Relaxed surfaces of Ag2CuSbS4 (I-42m)

Miller indices refer to the conventional cell with roughly a = 5.5 Å, c = 12.0 Å. A slab's termination, or an adsorbate's site, needn't be the most stable one. Unless it was free, the lattice is the bulk crystal's, which may come from another functional.

A (101) slab (12 Ag, 6 Cu, 24 S and 6 Sb atoms), relaxed in r2SCAN:
48
Lattice="5.4517 0 0 0 13.224 0 0 0 29.3007" pbc="T T F"
S 0.855 4.616 7.587
S 4.026 11.39 7.837
Cu 0.065 12.86 8.257
S 4.086 7.293 8.765
S 1.697 0.869 8.854
Ag 2.477 3.434 8.858
Ag 5.162 9.444 9.072
Sb 5.438 5.508 9.546
Sb 2.788 12.109 9.761
S 4.144 3.706 10.56
S 1.45 10.286 10.584
Ag 0.126 1.595 10.709
Ag 2.952 8.163 10.826
S 1.426 6.176 11.393
S 4.231 12.801 11.549
Cu 2.708 4.443 12.212
Cu 0.025 11.002 12.274
S 1.39 2.627 12.768
S 4.143 9.214 12.835
Ag 2.688 0.538 13.34
Ag 5.449 7.068 13.263
S 4.017 5.097 14.004
S 1.359 11.7 14.003
Sb 5.445 3.26 14.62
Sb 2.719 9.833 14.681
S 4.085 1.393 15.298
S 1.291 7.996 15.297
Ag 2.723 6.026 16.037
Ag 5.414 12.555 15.96
S 1.417 3.88 16.466
S 4.115 10.466 16.533
Cu 2.751 2.091 17.027
Cu 5.434 8.651 17.089
S 1.505 0.292 17.752
S 4.152 6.917 17.908
Ag 0.226 4.93 18.475
Ag 2.852 11.499 18.591
S 4.176 2.807 18.716
S 1.418 9.387 18.741
Sb 0.062 0.984 19.54
Sb 2.713 7.585 19.755
Ag 2.436 3.649 20.228
Ag 5.203 9.659 20.443
S 4.422 12.225 20.447
S 1.361 5.8 20.536
Cu 2.791 0.234 21.043
S 1.3 1.703 21.463
S 3.581 8.477 21.714

A (101) slab (6 Ag, 3 Cu, 12 S and 3 Sb atoms), relaxed in r2SCAN with the first 10 atoms held:
24
Lattice="5.4517 0 0 -2.7259 6.612 0 0 0 28.6562" pbc="T T F"
S 1.405 6.144 11.522
Cu 2.726 4.364 12.167
S 1.405 2.585 12.811
Ag 2.726 0.497 13.409
S -1.405 5.055 13.929
Sb 0 3.241 14.65
S 4.047 1.426 15.372
Ag 2.726 5.985 15.892
S 1.405 3.896 16.489
Cu 2.726 2.117 17.134
S 0.987 4.938 7.558
Cu 2.546 6.299 8.063
S 1.381 0.939 8.79
Ag 2.325 3.301 8.795
Sb -0.095 5.581 9.681
S -1.387 3.632 10.448
Ag 0.063 1.548 10.927
S 1.44 0.324 17.755
Ag 0.131 4.946 18.565
S 4.151 2.853 18.745
Sb 0.063 1.036 19.652
Ag 2.362 3.666 20.26
S 1.434 5.894 20.461
S 1.273 1.801 21.439

A (110) slab (6 Ag, 3 Cu, 12 S and 3 Sb atoms), relaxed in r2SCAN with the first 8 atoms held:
24
Lattice="7.1518 0 0 -2.996 6.494 0 0 0 24.0972" pbc="T T F"
Cu 0 0 11.055
S -0.135 2.304 11.055
Sb 2.078 3.247 11.055
S 2.007 5.651 11.055
S -1.854 5.763 12.923
Ag 3.576 0 12.982
S 3.22 2.516 13.042
Ag -1.498 3.247 12.982
Sb -2.754 6.339 7.05
S -0.05 2.284 7.116
S 2.06 5.583 7.116
Cu 1.765 3.447 7.682
Ag -1.409 3.28 8.946
Ag 0.588 6.4 8.946
S 3.273 2.483 9.085
S -1.829 5.747 9.278
S -0.01 2.363 14.938
S 2.006 5.513 14.938
Sb -2.902 6.434 14.955
Cu 2.158 3.196 15.092
Ag 3.572 0.556 16.198
Ag 5.147 3.018 16.198
S -1.516 5.547 16.649
S 2.983 2.668 17.075

A (102) slab (12 Ag, 6 Cu, 24 S and 6 Sb atoms), relaxed in r2SCAN:
48
Lattice="5.4517 0 0 0 16.2492 0 0 0 24.7701" pbc="T T F"
S 1.482 3.713 7.111
S 1.869 11.954 7.05
Sb 2.964 1.806 7.206
S 1.232 0.114 7.519
S 1.331 8.107 7.526
Ag 2.246 14.178 7.74
Ag 2.326 5.815 7.923
Cu 2.368 10.063 7.906
Ag 0.304 12.23 8.929
Ag 0.138 3.997 9.184
S 4.138 10.204 9.243
Cu 5.437 0.122 9.41
S 4.11 1.961 9.41
S 4.192 14.391 9.372
Sb 5.446 8.164 9.478
S 4.142 6.146 9.617
S 1.327 0.109 11.279
Ag 2.713 10.454 11.339
Sb 2.744 14.397 11.331
Ag 2.614 2.273 11.374
S 1.474 8.222 11.394
S 1.237 12.508 11.364
S 1.369 4.454 11.451
Cu 2.759 6.305 11.451
Cu 0.033 12.582 13.319
S 4.095 14.432 13.319
Ag 5.339 0.364 13.396
Sb 0.018 4.49 13.44
S 3.962 6.378 13.406
Ag 5.439 8.433 13.431
S 4.2 10.665 13.376
S 4.053 2.528 13.491
S 1.416 12.74 15.153
Sb 2.72 10.723 15.292
S 1.384 0.677 15.36
Cu 2.711 2.515 15.36
S 1.466 4.495 15.398
S 1.412 8.682 15.527
Ag 2.864 14.89 15.587
Ag 3.03 6.656 15.841
Ag 5.052 13.071 16.847
Cu 5.094 8.823 16.864
Ag 4.972 4.708 17.03
S 4.057 10.779 17.244
S 3.958 2.523 17.251
Sb 0.238 0.831 17.564
S 4.595 6.932 17.72
S 4.207 15.174 17.659

A (112) slab (8 Ag, 4 Cu, 16 S and 4 Sb atoms), relaxed in r2SCAN with the first 16 atoms held:
32
Lattice="7.1518 0 0 0 7.7099 0 0 0 25.0843" pbc="T T F"
S 2.213 3.855 10.447
S 2.148 0 10.548
S 6.01 1.868 10.66
S 6.01 5.842 10.66
Cu 0 0 11.39
Ag 3.576 1.927 11.39
Sb 0 3.855 11.39
Ag 3.576 5.782 11.39
S 0.135 0 13.694
S 0.071 3.855 13.795
S 3.932 1.987 13.907
S 3.932 5.723 13.907
Sb 5.074 0 14.637
Ag 1.498 1.927 14.637
Cu 5.074 3.855 14.637
Ag 1.498 5.782 14.637
S 4.394 0 7.356
S 1.026 1.968 7.351
S 1.026 5.742 7.351
S 4.25 3.855 7.471
Ag 5.715 2.031 8.036
Ag 5.715 5.679 8.036
Sb 2.136 0 8.131
Cu 2.16 3.855 8.076
S 5.07 3.855 16.916
S 5.262 0 17.049
Cu 3.056 0 17.313
S 1.933 1.913 17.255
Ag 6.707 2.083 17.254
Ag 6.707 5.627 17.254
S 1.933 5.797 17.255
Sb 3.063 3.855 18.279

A (111) slab (12 Ag, 6 Cu, 24 S and 6 Sb atoms), relaxed in r2SCAN with the first 19 atoms held:
48
Lattice="7.7099 0 0 -3.855 12.6496 0 0 0 25.0586" pbc="T T F"
Cu 0 6.912 10.515
Sb 3.855 6.912 10.515
S 3.855 1.897 10.872
S 0 1.86 10.985
Ag 1.927 3.456 11.433
Ag 5.782 3.456 11.433
S -1.987 11.359 11.938
S 1.987 11.359 11.938
Cu 0 0 12.351
Sb 3.855 0 12.351
S 0 7.634 12.707
S 3.855 7.598 12.821
Ag -1.927 9.193 13.269
Ag 1.927 9.193 13.269
S 1.987 4.446 13.774
S 5.723 4.446 13.774
Sb 0 5.737 14.187
Cu 3.855 5.737 14.187
S 0 0.722 14.543
S 3.855 2.666 6.997
S 0 3.229 7.559
S -1.921 12.502 8.205
S 1.921 12.502 8.205
Ag 2.377 3.98 8.29
Ag 5.333 3.98 8.29
Cu 3.855 1.1 8.557
Sb 0 1.144 8.693
S 3.855 8.878 9.176
S 0 8.763 9.337
Ag -1.801 10.341 9.515
Ag 1.801 10.341 9.515
S 1.852 5.624 10.05
S 5.858 5.624 10.05
S 3.855 0.847 14.627
Ag 1.81 2.324 15.334
Ag 5.9 2.324 15.334
Cu 0 11.417 15.408
S -1.905 10.279 15.652
S 1.905 10.279 15.652
Ag -2.021 7.954 16.283
Ag 2.021 7.954 16.283
Sb 3.855 11.702 16.312
S 3.855 6.336 16.367
S 0 6.4 16.515
Cu 0 4.267 17.341
S 1.946 3.226 17.648
S 5.764 3.226 17.648
Sb 3.855 4.653 18.199
